Relaxed structures from a DFT study of these cases:
- Mo vacancy in Mo5Si3 (I4/mcm)
- Si vacancy in Mo5Si3 (I4/mcm)
- interstitial Si in Mo5Si3 (I4/mcm)
- interstitial Mo in Mo5Si3 (I4/mcm)
- Mo on Si's site in Mo5Si3 (I4/mcm)
- Si on Mo's site in Mo5Si3 (I4/mcm)

They can include metastable forms and reference structures, such as a clean host or a free molecule. Learned potentials proposed many of the starting structures, and made any amorphous part.

A periodic cell (Mo120Si71), relaxed in r2SCAN:
191
Lattice="-9.6414 9.6414 0 -9.6414 -9.6414 0 0 9.6414 14.6871" pbc="T T T"
Mo -6.981 -4.08 0.002
Si -11.256 -3.21 0.003
Mo -13.722 -2.661 0.002
Mo -8.902 -2.158 0.001
Si -6.432 -1.615 0.003
Mo -11.799 -0.739 0.001
Mo -7.484 0.739 0.001
Si -12.851 1.615 0.003
Mo -10.381 2.158 0.001
Mo -5.561 2.661 0.002
Si -8.027 3.21 0.003
Mo -12.302 4.08 0.002
Mo -9.639 -4.822 1.222
Mo -14.464 -0.002 1.222
Si -9.641 0 1.229
Mo -4.819 0.002 1.222
Si -14.462 4.821 1.222
Mo -9.644 4.822 1.222
Si -4.821 4.821 1.222
Si -9.641 9.641 1.186
Mo -12.303 -4.08 2.449
Mo -5.562 -2.661 2.449
Mo -2.157 0.74 2.443
Si -16.075 1.611 2.44
Mo -18.543 2.157 2.443
Mo -13.721 2.661 2.449
Mo -4.076 2.66 2.445
Si -1.611 3.208 2.44
Mo -16.622 4.076 2.445
Mo -6.98 4.08 2.449
Mo -12.302 5.565 2.445
Si -8.03 6.433 2.44
Mo -5.565 6.981 2.445
Mo -10.381 7.484 2.443
Si -12.85 8.03 2.44
Mo -7.484 8.901 2.443
Si -8.028 -3.209 2.451
Mo -10.381 -2.159 2.451
Si -12.85 -1.613 2.451
Mo -7.483 -0.739 2.451
Mo -11.8 0.739 2.451
Si -6.433 1.613 2.451
Mo -8.902 2.159 2.451
Si -11.254 3.209 2.451
Mo -9.642 -4.821 3.672
Mo -14.462 0.001 3.672
Si -9.641 0 3.685
Mo -4.821 -0.001 3.672
Si -14.462 4.821 3.672
Mo -9.641 4.821 3.672
Si -4.821 4.821 3.672
Si -9.641 9.641 3.659
Si -11.253 -3.208 4.904
Mo -8.901 -2.157 4.901
Si -6.433 -1.611 4.904
Mo -11.799 -0.74 4.901
Mo -7.484 0.74 4.901
Si -12.85 1.611 4.904
Si -3.209 1.613 4.893
Mo -10.381 2.157 4.901
Mo -15.203 2.661 4.894
Mo -5.565 2.66 4.899
Si -17.67 3.209 4.893
Si -8.03 3.208 4.904
Mo -12.302 4.076 4.899
Mo -2.661 4.08 4.894
Mo -16.622 5.565 4.899
Mo -6.98 5.562 4.894
Si -11.254 6.433 4.893
Mo -13.721 6.98 4.894
Mo -4.076 6.981 4.899
Mo -8.902 7.483 4.892
Si -6.433 8.028 4.893
Mo -11.8 8.902 4.892
Mo -7.483 10.381 4.892
Mo -10.381 11.8 4.892
Mo -9.639 -4.819 6.121
Mo -14.461 -0.002 6.121
Mo -4.822 0.002 6.121
Si -14.462 4.821 6.122
Mo -9.644 4.819 6.121
Si -4.821 4.821 6.122
Si -9.641 9.641 6.114
Si -9.641 0 6.158
Mo -10.376 -2.154 7.347
Mo -7.487 -0.735 7.347
Mo -11.796 0.735 7.347
Si -16.073 1.615 7.34
Mo -8.907 2.154 7.347
Mo -13.712 2.66 7.349
Mo -4.08 2.661 7.341
Si -1.615 3.21 7.34
Mo -16.622 4.08 7.341
Mo -6.982 4.071 7.349
Mo -12.302 5.561 7.341
Mo -2.66 5.571 7.349
Si -8.027 6.432 7.34
Mo -15.212 6.982 7.349
Mo -5.561 6.981 7.341
Mo -10.381 7.484 7.342
Si -12.851 8.027 7.34
Mo -7.484 8.902 7.342
Mo -11.799 10.381 7.342
Mo -8.902 11.799 7.342
Si -6.437 1.61 7.366
Si -11.251 3.205 7.366
Si -17.673 6.437 7.366
Si -3.205 8.032 7.366
Si -14.462 4.821 8.569
Mo -9.638 4.822 8.569
Si -4.821 4.821 8.569
Mo -14.461 9.638 8.569
Si -9.641 9.641 8.566
Mo -4.822 9.645 8.569
Mo -9.645 14.461 8.569
Si -9.641 0 8.686
Mo -8.922 -2.149 9.818
Mo -11.79 -0.72 9.818
Mo -7.493 0.72 9.818
Si -12.837 1.608 9.806
Mo -10.361 2.149 9.818
Mo -15.202 2.663 9.791
Mo -5.569 2.655 9.796
Si -8.033 3.195 9.806
Mo -12.296 4.073 9.796
Mo -2.663 4.081 9.791
Mo -16.628 5.569 9.796
Mo -6.978 5.561 9.791
Si -11.255 6.434 9.789
Si -1.608 6.446 9.806
Mo -13.722 6.978 9.791
Mo -4.073 6.986 9.796
Mo -8.902 7.483 9.791
Si -16.087 8.033 9.806
Si -6.434 8.027 9.789
Mo -11.799 8.902 9.791
Mo -7.483 10.381 9.791
Si -12.849 11.255 9.789
Mo -10.381 11.799 9.791
Si -8.027 12.849 9.789
Si -14.462 4.821 11.015
Mo -9.641 4.827 11.015
Si -4.821 4.821 11.015
Mo -14.455 9.641 11.015
Si -9.641 9.641 11.015
Mo -4.827 9.641 11.015
Mo -9.641 14.455 11.015
Mo -11.79 0.72 12.213
Si -6.446 1.608 12.225
Mo -8.922 2.149 12.213
Mo -13.714 2.655 12.235
Si -11.249 3.195 12.225
Mo -6.986 4.073 12.235
Mo -12.305 5.561 12.24
Mo -2.655 5.569 12.235
Si -17.675 6.446 12.225
Si -8.027 6.434 12.242
Mo -15.21 6.986 12.235
Mo -5.561 6.978 12.24
Mo -10.381 7.483 12.239
Mo -0.72 7.493 12.213
Si -12.849 8.027 12.242
Si -3.195 8.033 12.225
Mo -17.134 8.922 12.213
Mo -7.483 8.902 12.239
Mo -11.799 10.381 12.239
Si -6.434 11.255 12.242
Mo -8.902 11.799 12.239
Mo -13.722 12.305 12.24
Si -11.255 12.849 12.242
Mo -6.978 13.722 12.24
Si -9.641 0 13.345
Si -14.462 4.821 13.462
Mo -9.645 4.822 13.461
Si -4.821 4.821 13.462
Mo -14.461 9.645 13.461
Si -9.641 9.641 13.465
Mo -4.822 9.638 13.461
Mo -9.638 14.461 13.461
Mo -10.376 2.154 14.684
Si -8.032 3.205 14.665
Mo -12.301 4.071 14.681
Mo -4.071 6.982 14.681
Si -16.078 8.032 14.665
Mo -2.154 8.907 14.684
Mo -17.129 10.376 14.684
Si -3.205 11.251 14.665
Mo -15.212 12.301 14.681
Mo -6.982 15.212 14.681
Si -11.251 16.078 14.665
Mo -8.907 17.129 14.684

A periodic cell (Mo119Si72), relaxed in r2SCAN:
191
Lattice="-9.6414 9.6414 0 -9.6414 -9.6414 0 0 9.6414 14.6871" pbc="T T T"
Mo -10.382 -7.485 0
Si -8.019 -6.427 0
Mo -12.297 -5.567 0
Mo -6.961 -4.077 0
Si -11.257 -3.198 0
Mo -13.726 -2.665 0
Mo -4.06 -2.679 0
Mo -8.901 -2.151 0
Si -16.082 -1.607 0
Si -6.433 -1.617 0
Mo -2.149 -0.773 0
Mo -11.813 -0.722 0
Mo -17.137 0.73 0
Mo -7.503 0.751 0
Si -3.202 1.599 0
Si -12.83 1.698 0
Mo -10.357 2.197 0
Mo -15.182 2.667 0
Mo -5.543 2.657 0
Si -7.996 3.209 0
Mo -6.975 5.565 0
Si -11.324 6.282 0
Mo -8.943 7.462 0
Mo -9.644 -4.817 1.223
Mo -14.458 0.016 1.219
Si -9.656 0.023 1.221
Mo -4.825 -0.003 1.221
Si -14.364 4.789 1.202
Mo -9.641 4.787 1.222
Si -4.817 4.818 1.224
Si -9.641 9.636 1.223
Mo -12.302 -4.079 2.445
Si -8.028 -3.203 2.434
Mo -5.552 -2.676 2.439
Mo -10.387 -2.15 2.446
Si -12.85 -1.606 2.446
Mo -7.49 -0.738 2.445
Mo -2.156 0.736 2.443
Mo -11.81 0.759 2.435
Si -16.086 1.612 2.439
Si -6.431 1.611 2.447
Mo -18.541 2.16 2.441
Si -11.268 3.228 2.406
Si -1.61 3.207 2.448
Mo -16.609 4.094 2.436
Mo -6.976 4.083 2.449
Si -8.038 6.426 2.434
Mo -5.567 6.979 2.446
Mo -10.381 7.478 2.445
Si -12.849 8.03 2.442
Mo -8.892 2.162 2.47
Mo -13.738 2.669 2.458
Mo -4.079 2.66 2.451
Mo -12.306 5.567 2.502
Mo -7.482 8.894 2.453
Mo -9.639 -4.819 3.669
Mo -14.467 -0.005 3.669
Si -9.647 0.004 3.668
Mo -4.821 0 3.672
Si -14.463 4.825 3.668
Mo -9.639 4.814 3.676
Si -4.819 4.822 3.673
Si -9.644 9.641 3.67
Si -11.253 -3.208 4.894
Mo -8.901 -2.156 4.893
Si -6.431 -1.616 4.882
Mo -11.801 -0.741 4.897
Mo -7.482 0.737 4.9
Si -12.853 1.605 4.89
Si -3.208 1.612 4.896
Mo -10.388 2.163 4.887
Mo -15.206 2.659 4.896
Mo -5.56 2.661 4.897
Si -17.67 3.209 4.886
Si -8.026 3.206 4.904
Mo -12.306 4.063 4.91
Mo -2.662 4.081 4.895
Mo -16.622 5.56 4.894
Mo -6.98 5.564 4.897
Si -11.26 6.429 4.883
Mo -13.718 6.983 4.909
Mo -4.08 6.98 4.895
Mo -8.904 7.481 4.895
Si -6.435 8.028 4.899
Mo -11.802 8.901 4.898
Mo -7.483 10.382 4.892
Mo -10.383 11.801 4.895
Mo -9.64 -4.82 6.118
Mo -14.463 -0.001 6.118
Si -9.643 0.002 6.118
Mo -4.824 0 6.121
Si -14.464 4.819 6.118
Mo -9.643 4.823 6.118
Si -4.82 4.821 6.12
Si -9.641 9.64 6.119
Si -8.031 -3.208 7.34
Mo -10.381 -2.159 7.342
Mo -7.482 -0.742 7.342
Mo -11.8 0.741 7.343
Si -6.434 1.613 7.347
Mo -8.901 2.159 7.347
Mo -13.721 2.66 7.346
Mo -4.079 2.66 7.341
Si -11.251 3.208 7.345
Si -1.61 3.208 7.342
Mo -16.623 4.082 7.344
Mo -6.982 4.082 7.343
Mo -12.302 5.561 7.341
Mo -2.661 5.561 7.346
Si -8.031 6.434 7.347
Mo -15.205 6.98 7.344
Mo -5.563 6.98 7.343
Mo -10.381 7.482 7.345
Si -12.849 8.029 7.345
Si -3.208 8.029 7.342
Mo -7.482 8.899 7.345
Mo -11.8 10.382 7.344
Si -6.434 11.255 7.34
Mo -8.901 11.8 7.34
Si -9.641 -0.001 8.568
Si -14.462 4.821 8.567
Mo -9.64 4.821 8.569
Si -4.823 4.819 8.569
Mo -14.463 9.64 8.569
Si -9.643 9.644 8.569
Mo -4.824 9.641 8.566
Mo -9.643 14.464 8.569
Mo -8.904 -2.16 9.792
Mo -11.802 -0.741 9.789
Mo -7.483 0.74 9.795
Si -12.849 1.612 9.791
Mo -10.383 2.159 9.792
Mo -15.201 2.661 9.79
Mo -5.564 2.659 9.791
Si -8.029 3.209 9.801
Mo -12.303 4.081 9.793
Mo -2.665 4.063 9.777
Mo -16.622 5.564 9.79
Mo -6.98 5.56 9.793
Si -11.253 6.433 9.794
Si -1.618 6.429 9.805
Mo -13.721 6.98 9.792
Mo -4.077 6.983 9.779
Mo -8.901 7.485 9.795
Si -16.076 8.028 9.788
Si -6.431 8.025 9.805
Mo -11.801 8.901 9.791
Mo -7.482 10.379 9.787
Si -12.853 11.246 9.797
Mo -10.388 11.804 9.8
Si -8.026 12.847 9.784
Si -9.644 0 11.017
Si -14.461 4.822 11.015
Mo -9.639 4.823 11.018
Si -4.822 4.825 11.019
Mo -14.467 9.636 11.018
Si -9.647 9.646 11.019
Mo -4.821 9.642 11.015
Mo -9.639 14.455 11.011
Mo -11.798 0.736 12.244
Si -6.444 1.612 12.248
Mo -8.899 2.16 12.246
Mo -13.72 2.66 12.236
Si -11.252 3.207 12.239
Mo -12.302 5.562 12.242
Mo -2.665 5.567 12.186
Mo -15.209 6.979 12.242
Mo -5.552 6.966 12.248
Mo -10.387 7.492 12.241
Mo -0.739 7.478 12.242
Si -12.85 8.036 12.241
Si -3.208 8.03 12.245
Mo -17.123 8.894 12.234
Mo -7.49 8.904 12.242
Si -6.431 11.253 12.24
Mo -8.892 11.803 12.218
Mo -13.738 12.31 12.229
Mo -6.976 13.725 12.238
Mo -6.968 4.094 12.251
Si -8.028 6.438 12.253
Mo -11.81 10.401 12.252
Si -11.268 12.869 12.281
Si -8.038 16.067 12.254
Si -9.641 -0.005 13.464
Si -14.458 4.818 13.463
Mo -9.644 4.825 13.464
Si -4.722 4.789 13.485
Mo -4.825 9.639 13.467
Mo -14.458 9.657 13.468
Si -9.656 9.664 13.467
Mo -9.641 14.428 13.465

A periodic cell (Mo119Si72), relaxed in r2SCAN:
191
Lattice="-9.6414 9.6414 0 -9.6414 -9.6414 0 0 9.6414 14.6871" pbc="T T T"
Mo -10.382 -7.482 0.005
Si -8.032 -6.43 0.011
Mo -12.302 -5.561 0.005
Mo -6.98 -4.08 0.005
Si -11.251 -3.211 0.011
Mo -8.901 -2.16 0.005
Si -6.434 -1.613 0.002
Si -3.208 1.613 0.002
Mo -9.641 4.821 1.122
Mo -9.641 -4.821 1.247
Mo -14.462 0 1.225
Si -9.644 0.002 1.222
Mo -4.821 0 1.224
Si -14.46 4.818 1.222
Si -4.823 4.823 1.222
Si -9.639 9.639 1.222
Si -12.85 -1.613 2.449
Mo -11.801 0.744 2.447
Si -16.075 1.613 2.449
Si -6.435 1.614 2.441
Mo -8.905 2.164 2.431
Mo -13.718 2.661 2.447
Si -11.246 3.217 2.41
Mo -6.984 4.085 2.431
Mo -12.299 5.557 2.431
Si -8.037 6.425 2.41
Mo -5.565 6.981 2.447
Mo -10.377 7.478 2.431
Si -12.848 8.027 2.441
Mo -7.481 8.897 2.447
Mo -12.302 -4.08 2.458
Si -8.032 -3.212 2.462
Mo -5.564 -2.665 2.452
Mo -10.382 -2.161 2.458
Mo -7.485 -0.744 2.452
Mo -2.156 0.744 2.452
Mo -18.542 2.161 2.458
Mo -4.077 2.665 2.452
Si -1.609 3.212 2.462
Mo -16.623 4.08 2.458
Mo -9.641 4.821 3.631
Mo -9.641 -4.821 3.712
Mo -14.462 0 3.672
Si -9.642 0 3.672
Mo -4.821 0 3.672
Si -14.462 4.82 3.672
Si -4.821 4.822 3.672
Si -9.64 9.641 3.672
Si -11.245 -3.217 4.934
Mo -8.905 -2.164 4.912
Si -6.435 -1.614 4.903
Mo -11.801 -0.744 4.896
Mo -7.485 0.744 4.892
Si -12.85 1.613 4.895
Si -3.206 1.614 4.903
Mo -10.382 2.161 4.886
Mo -15.206 2.661 4.896
Mo -5.564 2.665 4.892
Si -17.679 3.217 4.934
Si -8.032 3.212 4.882
Mo -12.302 4.08 4.886
Mo -2.657 4.085 4.912
Mo -16.626 5.557 4.912
Mo -6.981 5.561 4.886
Si -11.25 6.43 4.882
Mo -13.719 6.977 4.892
Mo -4.077 6.981 4.896
Mo -8.901 7.481 4.886
Si -6.433 8.029 4.895
Mo -11.797 8.898 4.892
Mo -7.481 10.386 4.896
Mo -10.377 11.805 4.912
Mo -14.462 0 6.119
Si -9.644 -0.002 6.121
Mo -4.821 0 6.119
Si -14.464 4.818 6.121
Mo -9.641 4.821 6.097
Si -4.818 4.823 6.121
Si -9.639 9.644 6.121
Mo -9.641 -4.821 6.222
Mo -7.484 -0.743 7.345
Mo -11.8 0.742 7.345
Si -6.434 1.613 7.342
Mo -8.901 2.16 7.339
Mo -13.72 2.662 7.345
Mo -4.078 2.663 7.345
Si -11.251 3.211 7.333
Mo -6.98 4.08 7.339
Mo -12.302 5.561 7.339
Si -8.032 6.43 7.333
Mo -15.205 6.978 7.345
Mo -5.562 6.979 7.345
Mo -10.382 7.482 7.339
Si -12.849 8.029 7.342
Mo -7.483 8.9 7.345
Mo -11.799 10.384 7.345
Mo -10.403 -2.161 7.356
Mo -16.623 4.06 7.356
Mo -2.66 5.582 7.356
Si -17.681 6.423 7.383
Si -3.218 8.038 7.355
Si -6.424 11.245 7.355
Mo -8.88 11.802 7.356
Si -11.243 12.86 7.383
Si -9.647 0.005 8.567
Si -14.457 4.815 8.567
Mo -9.641 4.821 8.561
Si -4.826 4.826 8.567
Mo -14.462 9.641 8.564
Si -9.636 9.636 8.567
Mo -4.821 9.641 8.576
Mo -9.641 14.462 8.722
Mo -8.914 -2.155 9.778
Mo -11.797 -0.771 9.797
Mo -7.484 0.738 9.795
Si -12.852 1.61 9.79
Mo -10.386 2.162 9.789
Mo -15.233 2.665 9.797
Mo -5.559 2.663 9.795
Si -8.029 3.209 9.788
Mo -12.3 4.076 9.789
Mo -2.666 4.093 9.778
Mo -16.617 5.548 9.778
Mo -6.983 5.566 9.789
Si -11.253 6.433 9.788
Mo -13.724 6.978 9.795
Mo -4.05 6.976 9.797
Mo -8.896 7.479 9.789
Si -16.072 8.032 9.797
Si -6.43 8.032 9.79
Mo -11.799 8.903 9.795
Mo -7.486 10.412 9.797
Si -12.853 11.251 9.797
Mo -10.369 11.796 9.778
Si -1.543 6.364 9.976
Si -8.098 12.919 9.976
Si -9.641 0.01 11.015
Si -14.452 4.821 11.015
Mo -9.641 4.821 11.015
Si -4.831 4.821 11.015
Mo -14.462 9.641 11.011
Si -9.641 9.631 11.015
Mo -4.821 9.641 11.02
Si -11.185 12.919 12.055
Si -8.098 16.006 12.055
Mo -11.799 0.738 12.236
Si -6.43 1.61 12.241
Mo -8.896 2.162 12.242
Mo -13.724 2.663 12.236
Si -11.253 3.209 12.243
Mo -6.983 4.076 12.242
Mo -12.3 5.566 12.242
Si -8.029 6.433 12.243
Mo -15.233 6.976 12.234
Mo -5.559 6.978 12.236
Mo -10.386 7.479 12.242
Si -12.852 8.032 12.241
Si -3.211 8.032 12.234
Mo -17.128 8.87 12.234
Mo -7.484 8.903 12.236
Mo -11.797 10.412 12.234
Si -6.43 11.251 12.234
Mo -13.691 12.307 12.234
Mo -2.666 5.548 12.253
Mo -0.727 7.487 12.253
Mo -8.914 11.796 12.253
Mo -6.976 13.735 12.253
Mo -9.641 14.462 13.309
Si -9.636 0.005 13.464
Si -14.457 4.826 13.464
Mo -9.641 4.821 13.47
Si -4.826 4.815 13.464
Mo -14.462 9.641 13.455
Si -9.647 9.636 13.464
Mo -4.821 9.641 13.467
Si -8.039 12.86 14.647
Si -11.243 16.064 14.647
Mo -13.72 6.979 14.685
Mo -4.078 6.978 14.685
Si -16.065 8.038 14.676
Mo -11.8 8.9 14.685
Mo -2.158 8.899 14.685
Mo -17.124 10.383 14.685
Mo -7.484 10.384 14.685
Si -12.859 11.245 14.676
Mo -10.403 11.802 14.675
Mo -15.204 12.304 14.685
Mo -5.563 12.305 14.685
Mo -12.301 13.701 14.675
Mo -6.982 15.223 14.675
Mo -8.88 17.122 14.675

A periodic cell (Mo119Si73), relaxed in r2SCAN:
192
Lattice="-9.6414 9.6414 0 -9.6414 -9.6414 0 0 9.6414 14.6871" pbc="T T T"
Mo -10.384 -7.472 0
Si -8.032 -6.421 0
Mo -12.301 -5.55 0
Mo -6.973 -4.067 0
Si -11.252 -3.189 0
Mo -13.721 -2.664 0
Mo -4.06 -2.666 0
Mo -8.9 -2.15 0
Si -16.062 -1.606 0
Si -6.428 -1.612 0
Mo -11.815 -0.723 0
Mo -2.157 -0.69 0
Mo -17.138 0.736 0
Mo -7.492 0.739 0
Si -3.214 1.628 0
Si -12.857 1.689 0
Mo -10.414 2.196 0
Mo -15.207 2.66 0
Mo -5.554 2.664 0
Si -8.026 3.202 0
Si -11.916 4.221 0
Mo -6.967 5.562 0
Si -11.219 6.528 0
Mo -8.882 7.495 0
Mo -9.648 -4.813 1.224
Mo -14.461 0.012 1.224
Si -9.654 0.024 1.221
Mo -4.815 -0.003 1.224
Si -14.444 4.779 1.211
Mo -9.629 4.817 1.229
Si -4.817 4.822 1.225
Si -9.64 9.648 1.227
Mo -12.305 5.473 2.336
Mo -12.303 -4.077 2.449
Si -8.031 -3.203 2.44
Mo -5.556 -2.678 2.434
Mo -10.383 -2.149 2.446
Si -12.847 -1.604 2.447
Mo -7.486 -0.742 2.446
Mo -11.811 0.764 2.434
Si -16.093 1.605 2.445
Si -6.425 1.607 2.446
Mo -18.546 2.163 2.444
Si -1.612 3.211 2.449
Mo -6.972 4.081 2.449
Si -8.026 6.432 2.448
Mo -5.556 6.982 2.449
Mo -10.37 7.487 2.449
Si -12.834 8 2.43
Mo -2.161 0.743 2.453
Mo -8.877 2.162 2.455
Mo -13.757 2.657 2.469
Mo -4.078 2.666 2.451
Si -11.235 3.186 2.528
Mo -16.628 4.089 2.455
Mo -7.484 8.895 2.455
Mo -9.645 -4.817 3.672
Mo -14.465 -0.002 3.675
Si -9.647 0.004 3.669
Mo -4.812 -0.008 3.667
Si -14.458 4.824 3.663
Mo -9.633 4.826 3.68
Si -4.818 4.823 3.674
Si -9.644 9.643 3.672
Si -11.254 -3.207 4.897
Mo -8.901 -2.158 4.893
Si -6.43 -1.616 4.883
Mo -11.802 -0.743 4.9
Mo -7.481 0.737 4.894
Si -12.846 1.612 4.898
Si -3.208 1.61 4.898
Mo -10.377 2.154 4.902
Mo -15.208 2.657 4.9
Mo -5.56 2.66 4.895
Si -17.673 3.208 4.893
Si -8.028 3.207 4.902
Mo -12.313 4.084 4.913
Mo -2.664 4.082 4.898
Mo -16.625 5.559 4.896
Mo -6.978 5.559 4.895
Si -11.261 6.424 4.862
Mo -13.719 6.973 4.885
Mo -4.08 6.981 4.9
Mo -8.903 7.483 4.901
Si -6.434 8.027 4.902
Mo -11.801 8.893 4.892
Mo -7.485 10.381 4.897
Mo -10.384 11.801 4.897
Mo -9.643 -4.821 6.119
Mo -14.461 -0.001 6.122
Si -9.64 -0.005 6.12
Mo -4.821 -0.003 6.118
Si -14.469 4.819 6.116
Mo -9.644 4.825 6.122
Si -4.822 4.82 6.122
Si -9.643 9.639 6.119
Si -8.029 -3.208 7.341
Mo -10.385 -2.162 7.348
Mo -7.481 -0.744 7.34
Mo -11.799 0.737 7.345
Si -6.432 1.61 7.344
Mo -8.897 2.157 7.348
Mo -13.722 2.66 7.345
Mo -4.08 2.66 7.342
Si -11.254 3.205 7.344
Mo -16.624 4.078 7.343
Mo -6.983 4.078 7.344
Mo -12.305 5.56 7.341
Mo -2.663 5.56 7.346
Si -8.029 6.433 7.346
Mo -15.201 6.979 7.338
Mo -5.559 6.979 7.349
Mo -10.385 7.48 7.339
Si -12.849 8.028 7.338
Si -3.208 8.028 7.349
Mo -7.481 8.897 7.348
Mo -11.799 10.379 7.342
Si -6.432 11.252 7.344
Mo -8.897 11.799 7.339
Si -11.254 12.847 7.343
Si -9.643 -0.003 8.568
Si -14.464 4.82 8.565
Mo -9.643 4.82 8.568
Si -4.827 4.819 8.571
Mo -14.461 9.64 8.566
Si -9.64 9.636 8.567
Mo -4.821 9.639 8.57
Mo -9.644 14.466 8.565
Mo -8.903 -2.159 9.786
Mo -11.801 -0.749 9.796
Mo -7.485 0.739 9.79
Si -12.849 1.61 9.789
Mo -10.384 2.159 9.791
Mo -15.201 2.66 9.792
Mo -5.567 2.657 9.787
Si -8.032 3.208 9.794
Mo -12.305 4.082 9.789
Mo -2.671 4.084 9.774
Mo -16.619 5.559 9.793
Mo -6.984 5.559 9.791
Si -11.254 6.435 9.791
Si -1.62 6.424 9.825
Mo -13.722 6.981 9.787
Mo -4.078 6.973 9.802
Mo -8.901 7.483 9.794
Si -16.076 8.027 9.785
Si -6.43 8.025 9.804
Mo -11.802 8.898 9.787
Mo -7.481 10.378 9.793
Si -12.846 11.254 9.79
Mo -10.377 11.795 9.785
Si -8.028 12.848 9.785
Si -9.644 0.001 11.015
Si -14.459 4.823 11.013
Mo -9.645 4.825 11.015
Si -4.817 4.824 11.024
Mo -14.465 9.639 11.012
Si -9.647 9.645 11.018
Mo -4.812 9.634 11.02
Mo -9.633 14.468 11.007
Mo -11.803 0.743 12.234
Si -6.451 1.605 12.242
Mo -8.905 2.163 12.243
Mo -13.719 2.666 12.236
Si -11.254 3.211 12.238
Mo -6.987 4.089 12.233
Mo -12.303 5.565 12.238
Si -17.667 6.432 12.24
Si -8.031 6.438 12.247
Mo -15.197 6.982 12.238
Mo -10.383 7.492 12.241
Mo -0.729 7.487 12.238
Si -12.847 8.037 12.24
Mo -17.126 8.895 12.232
Mo -7.486 8.899 12.242
Si -6.425 11.248 12.241
Mo -8.877 11.804 12.233
Mo -13.757 12.299 12.218
Si -11.235 12.827 12.16
Mo -6.972 13.723 12.238
Mo -5.556 6.964 12.253
Si -3.192 8 12.257
Mo -11.811 10.405 12.254
Mo -2.663 5.473 12.351
Si -9.64 0.007 13.461
Si -14.458 4.822 13.462
Mo -9.648 4.828 13.463
Si -4.803 4.779 13.476
Mo -4.815 9.638 13.463
Mo -14.461 9.653 13.463
Si -9.654 9.665 13.466
Mo -9.629 14.459 13.458
